Relaxed structures from a DFT study of the etch step *AlCl + *O + HF(g) + HF(g) → *AlCl-F + *O-H + HF(g) (HF splitting its H-F bond over AlCl and O, with a second HF as the proton's relay) on chlorinated α-Al2O3(0001), with 5.1 terminal Cl and 5.1 bridging OH per nm²

They can include metastable forms, forms that only their symmetry keeps from distorting, and reference structures, such as a clean host or a free molecule. Many lattices were held, and may come from another functional. Learned potentials proposed many of the starting structures, and made any amorphous part.

A slab (56 Al, 14 Cl, 2 F, 16 H and 84 O atoms), relaxed in r2SCAN+rVV10 with the first 49 atoms held:
172
Lattice="12.5758 0 0 -6.2879 10.891 0 0 0 27.5" pbc="T T F"
Cl 7.958 1.451 6
Cl 3.473 2.996 6
Cl -1.035 4.543 6
Cl 7.07 6.114 6
Cl 2.557 7.667 6
Cl -1.926 9.218 6
Cl 6.163 10.778 6
H 1.761 1.189 7.833
H 9.84 2.75 7.829
H 5.354 4.301 7.833
H 0.86 5.86 7.831
H -3.632 7.416 7.831
H 4.453 8.972 7.831
H -0.038 10.528 7.832
Al 7.937 1.525 8.087
Al 3.446 3.079 8.087
Al -1.046 4.635 8.087
Al 7.04 6.192 8.087
Al 2.547 7.748 8.087
Al -1.944 9.303 8.087
Al 6.141 10.86 8.087
O 1.212 1.088 8.631
O 9.296 2.645 8.631
O 4.805 4.2 8.631
O 0.312 5.756 8.629
O -4.177 7.312 8.631
O 3.905 8.868 8.629
O -0.585 10.424 8.63
O 10.987 0.624 8.8
O 3.785 1.535 8.829
O 6.496 2.179 8.801
O -0.706 3.09 8.828
O 2.005 3.735 8.8
O 7.377 4.646 8.828
O -2.487 5.291 8.801
O 2.886 6.202 8.827
O 5.598 6.847 8.8
O -1.605 7.758 8.828
O 1.106 8.403 8.801
O 6.479 9.314 8.828
O -3.385 9.959 8.801
O 1.988 10.87 8.827
Al 5.338 1.126 9.641
Al 0.847 2.682 9.64
Al 8.931 4.238 9.641
Al 4.44 5.794 9.639
Al -0.051 7.349 9.64
Al -4.543 8.906 9.64
Al 3.542 10.462 9.64
Al 2.733 0.523 9.985
Al 10.819 2.078 9.982
Al 6.325 3.632 9.986
Al 1.837 5.187 9.986
Al -2.657 6.747 9.985
Al 5.43 8.296 9.981
Al 0.934 9.855 9.98
O 4.305 0.083 10.876
O 6.743 0.545 10.903
O 9.607 0.97 10.919
O -0.189 1.641 10.881
O 2.251 2.106 10.91
O 5.117 2.519 10.923
O 7.908 3.192 10.881
O 10.344 3.666 10.924
O 0.623 4.071 10.928
O 3.41 4.747 10.874
O 5.849 5.213 10.908
O 8.721 5.63 10.933
O -1.09 6.303 10.885
O 1.349 6.77 10.904
O 4.22 7.186 10.917
O 7.006 7.854 10.876
O -3.136 8.326 10.91
O -0.275 8.743 10.921
O 2.509 9.414 10.873
O 4.947 9.878 10.896
O -4.761 10.295 10.913
Al 8.062 1.555 11.723
Al 3.576 3.119 11.746
Al -0.904 4.68 11.733
Al 7.173 6.225 11.735
Al 2.678 7.774 11.732
Al -1.813 9.345 11.734
Al 6.28 10.888 11.718
Al 5.397 1.039 12.239
Al 9.003 4.149 12.248
Al 4.504 5.697 12.24
Al 0.015 7.264 12.245
Al -4.468 8.806 12.244
Al 3.602 10.348 12.22
Al 0.917 2.586 12.255
O 8.368 0.081 13.048
O 11.222 0.458 13.025
O 6.743 2.05 13.05
O 2.965 6.296 13.044
O 6.563 9.393 13.046
O 1.081 0.937 13.065
O 3.858 1.633 13.061
O 9.204 2.535 13.13
O -0.648 3.184 13.093
O 2.233 3.608 13.068
O 4.676 4.062 13.086
O 7.467 4.742 13.056
O -2.252 5.139 13.142
O 0.195 5.623 13.083
O 5.838 6.714 13.059
O 8.28 7.177 13.112
O -1.532 7.846 13.058
O 1.343 8.281 13.056
O 3.779 8.734 13.083
O -3.152 9.831 13.065
O -0.715 10.302 13.085
Al 10.781 1.984 13.929
Al 2.64 0.537 14.011
Al 6.235 3.625 13.987
Al 1.78 5.179 14.039
Al -2.729 6.758 14.05
Al 5.347 8.298 13.994
Al 0.856 9.861 13.997
Al 8.147 1.476 14.317
Al -0.818 4.639 14.316
Al 7.224 6.149 14.322
Al 2.748 7.7 14.319
Al -1.761 9.265 14.319
Al -6.215 10.79 14.313
Al 3.62 3.023 14.354
O 9.712 1.084 15.14
O 5.191 2.601 15.147
O 4.295 7.28 15.12
O -0.211 8.856 15.111
O -4.685 10.38 15.146
O 6.988 0.43 15.162
O 2.412 1.983 15.167
O 0.678 4.185 15.156
O 6.085 5.076 15.162
O 8.769 5.749 15.19
O 1.591 6.651 15.157
O -2.905 8.212 15.191
O 5.178 9.761 15.157
O -0.294 1.494 15.254
O 7.747 3.056 15.312
O 3.299 4.619 15.344
O -2.125 10.853 15.342
O -2.01 3.615 15.387
O -1.172 6.206 15.379
O 6.864 7.722 15.368
O 2.383 9.286 15.357
Al 5.537 1.057 15.888
Al 4.64 5.745 15.877
Al 0.188 7.354 15.895
Al -4.357 8.846 15.903
Al 3.739 10.411 15.885
Al 8.954 4.244 15.99
H 11.789 1.306 16.072
Al 1.052 2.726 16.078
H 7.206 2.9 16.111
H -2.659 10.732 16.148
H -1.493 3.27 16.179
H 2.882 4.327 16.23
H 6.329 7.57 16.174
H 1.881 9.115 16.187
H -1.517 5.909 16.251
F -0.397 2.847 17.2
Cl 2.303 3.373 17.779
H -0.688 4.32 17.818
F -1.066 5.194 17.788
Cl 4.905 6.065 17.927
Cl 0.59 7.861 17.891
Cl 5.57 1.083 17.971
Cl 8.676 3.974 18.03
Cl -4.345 8.99 17.985
Cl 3.78 10.556 17.964

A slab (56 Al, 14 Cl, 2 F, 16 H and 84 O atoms), relaxed in r2SCAN+rVV10 with the first 49 atoms held:
172
Lattice="12.5758 0 0 -6.2879 10.891 0 0 0 27.5" pbc="T T F"
Cl 7.958 1.451 6
Cl 3.473 2.996 6
Cl -1.035 4.543 6
Cl 7.07 6.114 6
Cl 2.557 7.667 6
Cl -1.926 9.218 6
Cl 6.163 10.778 6
H 1.761 1.189 7.833
H 9.84 2.75 7.829
H 5.354 4.301 7.833
H 0.86 5.86 7.831
H -3.632 7.416 7.831
H 4.453 8.972 7.831
H -0.038 10.528 7.832
Al 7.937 1.525 8.087
Al 3.446 3.079 8.087
Al -1.046 4.635 8.087
Al 7.04 6.192 8.087
Al 2.547 7.748 8.087
Al -1.944 9.303 8.087
Al 6.141 10.86 8.087
O 1.212 1.088 8.631
O 9.296 2.645 8.631
O 4.805 4.2 8.631
O 0.312 5.756 8.629
O -4.177 7.312 8.631
O 3.905 8.868 8.629
O -0.585 10.424 8.63
O 10.987 0.624 8.8
O 3.785 1.535 8.829
O 6.496 2.179 8.801
O -0.706 3.09 8.828
O 2.005 3.735 8.8
O 7.377 4.646 8.828
O -2.487 5.291 8.801
O 2.886 6.202 8.827
O 5.598 6.847 8.8
O -1.605 7.758 8.828
O 1.106 8.403 8.801
O 6.479 9.314 8.828
O -3.385 9.959 8.801
O 1.988 10.87 8.827
Al 5.338 1.126 9.641
Al 0.847 2.682 9.64
Al 8.931 4.238 9.641
Al 4.44 5.794 9.639
Al -0.051 7.349 9.64
Al -4.543 8.906 9.64
Al 3.542 10.462 9.64
Al 2.736 0.52 9.985
Al 10.818 2.076 9.982
Al 6.325 3.633 9.984
Al 1.837 5.187 9.987
Al -2.659 6.747 9.982
Al 5.428 8.298 9.983
Al 0.935 9.855 9.982
O 4.311 0.079 10.874
O 6.747 0.545 10.904
O 9.611 0.964 10.921
O -0.187 1.638 10.887
O 2.251 2.103 10.912
O 5.119 2.521 10.916
O 7.903 3.194 10.874
O 10.341 3.662 10.914
O 0.62 4.069 10.929
O 3.408 4.745 10.879
O 5.843 5.217 10.905
O 8.717 5.633 10.924
O -1.089 6.304 10.881
O 1.351 6.767 10.908
O 4.216 7.188 10.918
O 7.003 7.86 10.876
O -3.136 8.327 10.906
O -0.272 8.74 10.921
O 2.51 9.415 10.877
O 4.948 9.882 10.909
O -4.761 10.301 10.92
Al 8.066 1.56 11.729
Al 3.583 3.113 11.739
Al -0.917 4.679 11.724
Al 7.17 6.229 11.733
Al 2.678 7.779 11.735
Al -1.81 9.339 11.734
Al 6.28 10.888 11.735
Al 5.412 1.033 12.236
Al 0.915 2.587 12.249
Al 8.986 4.155 12.24
Al 4.507 5.695 12.244
Al 0.015 7.258 12.244
Al -4.47 8.806 12.242
Al 3.602 10.356 12.231
O 3.876 1.632 13.039
O 7.45 4.758 13.035
O 8.366 0.082 13.057
O 11.23 0.48 13.061
O 1.085 0.956 13.104
O 6.735 2.046 13.05
O 9.181 2.521 13.077
O -0.648 3.164 13.096
O 2.235 3.603 13.072
O 4.686 4.064 13.1
O -2.261 5.129 13.112
O 0.19 5.607 13.079
O 2.965 6.29 13.055
O 5.827 6.727 13.054
O 8.276 7.184 13.101
O -1.526 7.844 13.059
O 1.342 8.272 13.062
O 3.777 8.738 13.095
O 6.565 9.413 13.053
O -3.145 9.825 13.055
O -0.702 10.292 13.09
Al 10.716 2.021 13.915
Al 2.679 0.511 13.99
Al 6.278 3.632 14.02
Al 1.76 5.173 14.018
Al 5.348 8.305 13.998
Al 0.867 9.865 14.003
Al -2.737 6.744 14.051
Al 8.132 1.505 14.33
Al 3.674 3.023 14.329
Al -0.849 4.617 14.307
Al 7.211 6.153 14.313
Al 2.738 7.689 14.327
Al -1.737 9.249 14.325
Al -6.208 10.807 14.341
O 9.707 1.082 15.132
O 2.51 1.959 15.141
O 4.288 7.289 15.143
O -0.187 8.843 15.146
O 6.998 0.435 15.189
O 5.212 2.608 15.166
O 7.788 3.116 15.234
O 0.656 4.146 15.157
O 6.058 5.105 15.165
O 8.731 5.765 15.172
O 1.576 6.634 15.164
O -2.896 8.215 15.189
O 5.181 9.775 15.171
O -4.667 10.388 15.156
O 10.507 3.541 15.276
O -1.215 6.17 15.313
O 6.848 7.752 15.328
O 2.377 9.289 15.345
O -2.103 10.846 15.3
O 3.269 4.599 15.364
O -0.252 1.5 15.465
Al 5.543 1.063 15.91
Al 1.13 2.643 15.917
Al 4.619 5.745 15.894
Al 0.126 7.287 15.877
Al -4.35 8.84 15.897
Al 3.73 10.418 15.874
H 7.303 2.989 16.086
H -1.656 3.165 16.087
H 6.31 7.637 16.134
H 1.834 9.17 16.146
H -2.617 10.73 16.121
H 2.801 4.412 16.211
Al 8.976 4.382 16.191
H -1.671 5.889 16.176
H 11.862 1.23 16.279
F -2.33 5.092 17.234
F -1.401 2.838 17.722
Cl 1.669 3.032 17.91
Cl 7.847 3.766 17.93
Cl 5.327 0.887 17.978
H -1.626 3.728 17.968
Cl 4.589 5.9 17.972
Cl 0.195 7.385 17.961
Cl -4.445 8.87 17.981
Cl 3.744 10.521 17.957

A slab (56 Al, 14 Cl, 2 F, 16 H and 84 O atoms), relaxed in r2SCAN+rVV10 with the first 49 atoms held:
172
Lattice="12.5758 0 0 -6.2879 10.891 0 0 0 27.5" pbc="T T F"
Cl 7.958 1.451 6
Cl 3.473 2.996 6
Cl -1.035 4.543 6
Cl 7.07 6.114 6
Cl 2.557 7.667 6
Cl -1.926 9.218 6
Cl 6.163 10.778 6
H 1.761 1.189 7.833
H 9.84 2.75 7.829
H 5.354 4.301 7.833
H 0.86 5.86 7.831
H -3.632 7.416 7.831
H 4.453 8.972 7.831
H -0.038 10.528 7.832
Al 7.937 1.525 8.087
Al 3.446 3.079 8.087
Al -1.046 4.635 8.087
Al 7.04 6.192 8.087
Al 2.547 7.748 8.087
Al -1.944 9.303 8.087
Al 6.141 10.86 8.087
O 1.212 1.088 8.631
O 9.296 2.645 8.631
O 4.805 4.2 8.631
O 0.312 5.756 8.629
O -4.177 7.312 8.631
O 3.905 8.868 8.629
O -0.585 10.424 8.63
O 10.987 0.624 8.8
O 3.785 1.535 8.829
O 6.496 2.179 8.801
O -0.706 3.09 8.828
O 2.005 3.735 8.8
O 7.377 4.646 8.828
O -2.487 5.291 8.801
O 2.886 6.202 8.827
O 5.598 6.847 8.8
O -1.605 7.758 8.828
O 1.106 8.403 8.801
O 6.479 9.314 8.828
O -3.385 9.959 8.801
O 1.988 10.87 8.827
Al 5.338 1.126 9.641
Al 0.847 2.682 9.64
Al 8.931 4.238 9.641
Al 4.44 5.794 9.639
Al -0.051 7.349 9.64
Al -4.543 8.906 9.64
Al 3.542 10.462 9.64
Al 2.733 0.52 9.985
Al 10.82 2.076 9.984
Al 6.327 3.632 9.985
Al 1.837 5.186 9.983
Al -2.657 6.744 9.982
Al 5.428 8.301 9.984
Al 0.936 9.856 9.983
O 4.31 0.08 10.874
O 6.748 0.549 10.913
O 9.611 0.963 10.925
O -0.184 1.634 10.88
O 2.253 2.102 10.91
O 5.123 2.52 10.923
O 7.901 3.191 10.88
O 10.335 3.659 10.907
O 0.628 4.076 10.918
O 3.413 4.745 10.878
O 5.847 5.214 10.91
O 8.709 5.631 10.922
O -1.083 6.303 10.875
O 1.355 6.769 10.904
O 4.219 7.188 10.919
O 6.999 7.861 10.878
O -3.14 8.324 10.905
O -0.273 8.743 10.919
O 2.512 9.417 10.877
O 4.949 9.885 10.914
O -4.765 10.298 10.923
Al 12.564 0.006 11.747
Al 8.073 1.561 11.739
Al 3.582 3.112 11.739
Al -0.912 4.67 11.727
Al 7.171 6.229 11.731
Al 2.679 7.783 11.727
Al -1.815 9.339 11.727
Al 5.412 1.033 12.242
Al 0.918 2.588 12.241
Al 8.996 4.142 12.239
Al 4.508 5.692 12.241
Al 0.015 7.253 12.235
Al -4.483 8.813 12.238
Al 3.61 10.366 12.239
O 3.874 1.63 13.045
O -0.628 3.183 13.04
O -1.526 7.848 13.048
O 8.359 0.073 13.06
O 11.221 0.489 13.083
O 1.081 0.954 13.099
O 6.737 2.046 13.083
O 9.174 2.508 13.098
O 2.245 3.603 13.064
O 4.684 4.065 13.11
O 7.458 4.731 13.062
O -2.255 5.159 13.063
O 0.187 5.624 13.088
O 2.968 6.288 13.051
O 5.83 6.713 13.063
O 8.266 7.18 13.089
O 1.341 8.265 13.053
O 3.783 8.737 13.097
O 6.556 9.411 13.068
O -3.152 9.821 13.051
O -0.706 10.29 13.093
Al 2.663 0.509 13.989
Al 10.749 2.072 13.992
Al 6.252 3.624 14.029
Al 1.758 5.178 14.002
Al -2.737 6.743 13.992
Al 5.351 8.298 14.004
Al 0.861 9.848 13.998
Al 8.142 1.469 14.333
Al 3.656 3.019 14.335
Al -0.843 4.582 14.312
Al 7.223 6.139 14.317
Al 2.742 7.681 14.313
Al -1.746 9.242 14.317
Al -6.236 10.82 14.36
O 2.494 1.958 15.149
O 0.696 4.166 15.129
O 8.772 5.738 15.136
O 4.289 7.28 15.145
O -0.197 8.832 15.145
O 6.983 0.424 15.202
O 9.694 1.052 15.166
O 5.203 2.603 15.175
O -1.998 3.522 15.157
O 6.079 5.087 15.182
O 1.586 6.638 15.17
O -2.905 8.195 15.17
O 5.184 9.756 15.213
O -4.682 10.387 15.155
O -1.219 6.163 15.343
O 6.861 7.727 15.336
O 2.359 9.278 15.292
O -2.127 10.834 15.283
O -0.289 1.526 15.389
O 7.809 3.06 15.383
O 3.282 4.598 15.377
Al 9.15 4.209 15.85
Al 5.511 1.045 15.899
Al 1.084 2.644 15.889
Al 4.631 5.737 15.892
Al 0.138 7.284 15.88
Al -4.349 8.84 15.885
Al 3.713 10.384 15.869
H 6.336 7.601 16.15
H 1.842 9.16 16.111
H -2.636 10.733 16.111
H -0.884 1.535 16.179
H 7.428 2.768 16.236
H 2.776 4.423 16.201
H -1.729 6.018 16.166
F 11.094 1.995 17.711
F 8.075 1.906 17.767
H 8.495 1.065 17.899
H 10.668 2.835 17.86
Cl 1.508 3.024 17.912
Cl 9.57 4.578 17.909
Cl 5.146 0.863 17.955
Cl 4.703 5.896 17.975
Cl 0.117 7.356 17.967
Cl -4.42 8.865 17.973
Cl 3.33 10.212 17.958

A slab (56 Al, 14 Cl, 2 F, 16 H and 84 O atoms), relaxed in r2SCAN+rVV10 with the first 49 atoms held:
172
Lattice="12.5758 0 0 -6.2879 10.891 0 0 0 27.5" pbc="T T F"
Cl 7.958 1.451 6
Cl 3.473 2.996 6
Cl -1.035 4.543 6
Cl 7.07 6.114 6
Cl 2.557 7.667 6
Cl -1.926 9.218 6
Cl 6.163 10.778 6
H 1.761 1.189 7.833
H 9.84 2.75 7.829
H 5.354 4.301 7.833
H 0.86 5.86 7.831
H -3.632 7.416 7.831
H 4.453 8.972 7.831
H -0.038 10.528 7.832
Al 7.937 1.525 8.087
Al 3.446 3.079 8.087
Al -1.046 4.635 8.087
Al 7.04 6.192 8.087
Al 2.547 7.748 8.087
Al -1.944 9.303 8.087
Al 6.141 10.86 8.087
O 1.212 1.088 8.631
O 9.296 2.645 8.631
O 4.805 4.2 8.631
O 0.312 5.756 8.629
O -4.177 7.312 8.631
O 3.905 8.868 8.629
O -0.585 10.424 8.63
O 10.987 0.624 8.8
O 3.785 1.535 8.829
O 6.496 2.179 8.801
O -0.706 3.09 8.828
O 2.005 3.735 8.8
O 7.377 4.646 8.828
O -2.487 5.291 8.801
O 2.886 6.202 8.827
O 5.598 6.847 8.8
O -1.605 7.758 8.828
O 1.106 8.403 8.801
O 6.479 9.314 8.828
O -3.385 9.959 8.801
O 1.988 10.87 8.827
Al 5.338 1.126 9.641
Al 0.847 2.682 9.64
Al 8.931 4.238 9.641
Al 4.44 5.794 9.639
Al -0.051 7.349 9.64
Al -4.543 8.906 9.64
Al 3.542 10.462 9.64
Al 2.733 0.52 9.983
Al 10.818 2.078 9.983
Al 6.326 3.633 9.984
Al 1.835 5.187 9.984
Al -2.655 6.743 9.986
Al 5.431 8.298 9.985
Al 0.937 9.855 9.982
O 4.307 0.079 10.875
O 6.744 0.545 10.903
O 9.608 0.965 10.919
O -0.187 1.638 10.876
O 2.251 2.103 10.906
O 5.117 2.521 10.918
O 7.902 3.194 10.877
O 10.339 3.662 10.915
O 0.625 4.075 10.924
O 3.412 4.747 10.875
O 5.85 5.216 10.915
O 8.714 5.632 10.928
O -1.083 6.302 10.881
O 1.354 6.769 10.909
O 4.223 7.188 10.921
O 7.004 7.855 10.883
O -3.139 8.324 10.911
O -0.272 8.742 10.92
O 2.512 9.414 10.875
O 4.947 9.883 10.907
O -4.763 10.298 10.919
Al 12.562 0.006 11.726
Al 8.067 1.56 11.725
Al 3.577 3.115 11.73
Al -0.911 4.673 11.747
Al 7.176 6.225 11.747
Al 2.68 7.781 11.733
Al -1.811 9.338 11.732
Al 5.403 1.028 12.235
Al 0.909 2.591 12.238
Al 9.001 4.143 12.242
Al 4.513 5.699 12.239
Al 0.014 7.256 12.242
Al -4.475 8.806 12.243
Al 3.608 10.364 12.235
O 8.357 0.063 13.049
O 3.864 1.626 13.047
O 6.73 2.04 13.047
O 2.975 6.295 13.045
O -1.53 7.848 13.048
O 6.556 9.401 13.044
O 11.219 0.49 13.061
O 1.079 0.959 13.084
O 9.174 2.511 13.096
O -0.628 3.188 13.066
O 2.24 3.601 13.058
O 4.682 4.068 13.098
O 7.465 4.743 13.063
O -2.255 5.156 13.09
O 0.183 5.621 13.096
O 5.839 6.713 13.08
O 8.273 7.175 13.119
O 1.345 8.268 13.062
O 3.78 8.733 13.096
O -3.151 9.825 13.061
O -0.715 10.291 13.09
Al 2.651 0.518 13.988
Al 10.743 2.071 14.002
Al 6.254 3.62 13.993
Al 1.761 5.18 13.984
Al -2.723 6.738 14.016
Al 5.349 8.298 13.992
Al 0.856 9.844 14
Al 8.133 1.452 14.308
Al 3.646 3.019 14.324
Al 2.755 7.688 14.327
Al -1.75 9.247 14.322
Al 6.328 10.804 14.31
Al -0.844 4.595 14.357
Al 7.246 6.138 14.354
O 9.68 1.052 15.146
O 5.195 2.602 15.142
O 1.598 6.624 15.149
O -0.203 8.832 15.126
O -4.7 10.398 15.11
O 6.976 0.411 15.166
O 2.487 1.969 15.168
O -1.993 3.526 15.21
O 0.713 4.162 15.153
O 6.087 5.08 15.193
O 8.794 5.705 15.197
O 4.31 7.275 15.152
O -2.908 8.192 15.172
O 5.18 9.747 15.165
O -0.322 1.498 15.34
O 7.745 3.049 15.277
O 3.278 4.609 15.332
O -1.187 6.19 15.38
O 6.903 7.732 15.409
O 2.384 9.263 15.372
O -2.118 10.827 15.357
Al 5.531 1.056 15.884
Al 1.043 2.611 15.882
Al 9.108 4.131 15.873
Al 4.629 5.724 15.884
Al 0.183 7.312 15.886
Al -4.327 8.891 15.887
Al 3.736 10.397 15.886
H 7.231 2.92 16.097
H 2.727 4.507 16.13
H 11.728 1.367 16.152
H -1.764 6.163 16.187
H 6.336 7.612 16.191
H 1.878 9.088 16.196
H -2.635 10.685 16.177
F -2.307 6.476 17.694
H -3.22 6.656 17.9
Cl 0.61 7.694 17.905
Cl -4.069 9.343 17.922
Cl 5.548 1.161 17.969
Cl 1.012 2.663 17.97
Cl 8.765 3.744 17.953
Cl 4.543 5.749 17.974
Cl 3.836 10.523 17.969
F 7.756 6.458 18.115
H 7.765 5.51 18.203

A slab (56 Al, 14 Cl, 2 F, 16 H and 84 O atoms), relaxed in r2SCAN+rVV10 with the first 49 atoms held:
172
Lattice="12.5758 0 0 -6.2879 10.891 0 0 0 27.5" pbc="T T F"
Cl 7.958 1.451 6
Cl 3.473 2.996 6
Cl -1.035 4.543 6
Cl 7.07 6.114 6
Cl 2.557 7.667 6
Cl -1.926 9.218 6
Cl 6.163 10.778 6
H 1.761 1.189 7.833
H 9.84 2.75 7.829
H 5.354 4.301 7.833
H 0.86 5.86 7.831
H -3.632 7.416 7.831
H 4.453 8.972 7.831
H -0.038 10.528 7.832
Al 7.937 1.525 8.087
Al 3.446 3.079 8.087
Al -1.046 4.635 8.087
Al 7.04 6.192 8.087
Al 2.547 7.748 8.087
Al -1.944 9.303 8.087
Al 6.141 10.86 8.087
O 1.212 1.088 8.631
O 9.296 2.645 8.631
O 4.805 4.2 8.631
O 0.312 5.756 8.629
O -4.177 7.312 8.631
O 3.905 8.868 8.629
O -0.585 10.424 8.63
O 10.987 0.624 8.8
O 3.785 1.535 8.829
O 6.496 2.179 8.801
O -0.706 3.09 8.828
O 2.005 3.735 8.8
O 7.377 4.646 8.828
O -2.487 5.291 8.801
O 2.886 6.202 8.827
O 5.598 6.847 8.8
O -1.605 7.758 8.828
O 1.106 8.403 8.801
O 6.479 9.314 8.828
O -3.385 9.959 8.801
O 1.988 10.87 8.827
Al 5.338 1.126 9.641
Al 0.847 2.682 9.64
Al 8.931 4.238 9.641
Al 4.44 5.794 9.639
Al -0.051 7.349 9.64
Al -4.543 8.906 9.64
Al 3.542 10.462 9.64
Al 2.734 0.519 9.983
Al 10.818 2.076 9.983
Al 6.327 3.632 9.987
Al 1.836 5.187 9.983
Al -2.657 6.744 9.983
Al 5.428 8.299 9.983
Al 0.936 9.857 9.985
O 4.31 0.08 10.876
O 6.747 0.551 10.915
O 9.608 0.965 10.923
O -0.183 1.634 10.874
O 2.254 2.1 10.906
O 5.12 2.52 10.924
O 7.899 3.193 10.884
O 10.334 3.658 10.908
O 0.628 4.076 10.915
O 3.412 4.747 10.877
O 5.847 5.216 10.913
O 8.709 5.631 10.925
O -1.082 6.302 10.876
O 1.356 6.771 10.908
O 4.221 7.188 10.921
O 7.002 7.858 10.878
O -3.137 8.323 10.907
O -0.272 8.743 10.92
O 2.51 9.417 10.879
O 4.946 9.882 10.907
O -4.763 10.297 10.919
Al 12.562 0.002 11.73
Al 8.072 1.562 11.747
Al 3.578 3.114 11.733
Al -0.912 4.669 11.727
Al 7.171 6.229 11.739
Al 2.68 7.784 11.733
Al -1.812 9.339 11.731
Al 5.41 1.033 12.243
Al 0.918 2.582 12.234
Al 8.994 4.146 12.242
Al 4.508 5.697 12.239
Al 0.017 7.255 12.238
Al -4.476 8.809 12.239
Al 3.604 10.368 12.238
O -0.622 3.181 13.037
O 2.97 6.297 13.05
O 6.558 9.403 13.049
O 8.357 0.079 13.064
O 11.222 0.487 13.058
O 1.087 0.951 13.091
O 3.869 1.626 13.052
O 6.731 2.051 13.085
O 9.166 2.515 13.102
O 2.241 3.596 13.053
O 4.681 4.066 13.104
O 7.452 4.74 13.068
O -2.253 5.157 13.067
O 0.191 5.62 13.09
O 5.83 6.714 13.074
O 8.267 7.178 13.1
O -1.522 7.846 13.052
O 1.342 8.271 13.064
O 3.777 8.737 13.098
O -3.149 9.82 13.054
O -0.707 10.29 13.094
Al 2.663 0.508 13.999
Al 10.747 2.063 13.979
Al 6.246 3.631 14.016
Al 1.766 5.177 13.989
Al -2.733 6.738 14.001
Al 5.348 8.299 13.997
Al 0.861 9.858 14.003
Al 3.647 3.011 14.327
Al -0.831 4.576 14.314
Al 7.227 6.141 14.337
Al 2.74 7.694 14.326
Al -1.741 9.243 14.32
Al -6.234 10.8 14.322
Al 8.132 1.483 14.356
O -1.981 3.507 15.149
O 0.71 4.16 15.142
O -0.192 8.833 15.148
O -4.689 10.387 15.139
O 6.979 0.424 15.198
O 9.693 1.058 15.153
O 2.487 1.968 15.175
O 5.197 2.609 15.171
O 6.064 5.098 15.204
O 8.777 5.726 15.153
O 1.589 6.636 15.17
O 4.295 7.29 15.155
O -2.897 8.19 15.17
O 5.182 9.752 15.173
O -0.313 1.497 15.329
O 3.257 4.609 15.298
O -1.209 6.154 15.345
O 2.374 9.285 15.345
O -2.126 10.836 15.296
O 7.798 3.081 15.401
O 6.883 7.733 15.362
Al 5.519 1.053 15.907
Al 1.041 2.615 15.883
Al 9.178 4.187 15.851
Al 4.59 5.733 15.877
Al 0.142 7.284 15.882
Al -4.33 8.857 15.888
Al 3.737 10.399 15.884
H 11.718 1.39 16.13
H 2.731 4.512 16.115
H 1.83 9.176 16.147
H -2.614 10.713 16.135
H 7.22 3.082 16.209
H -1.7 5.986 16.177
H 6.352 7.605 16.168
F 6.677 3.525 17.712
H 6.625 4.458 17.889
Cl 9.716 4.578 17.893
Cl 4.227 5.712 17.946
Cl 5.249 0.81 17.966
Cl 0.961 2.671 17.969
F 7.195 6.02 17.975
Cl 0.128 7.355 17.969
Cl -4.249 9.018 17.97
Cl 3.711 10.459 17.972
H 8.124 5.835 18.09
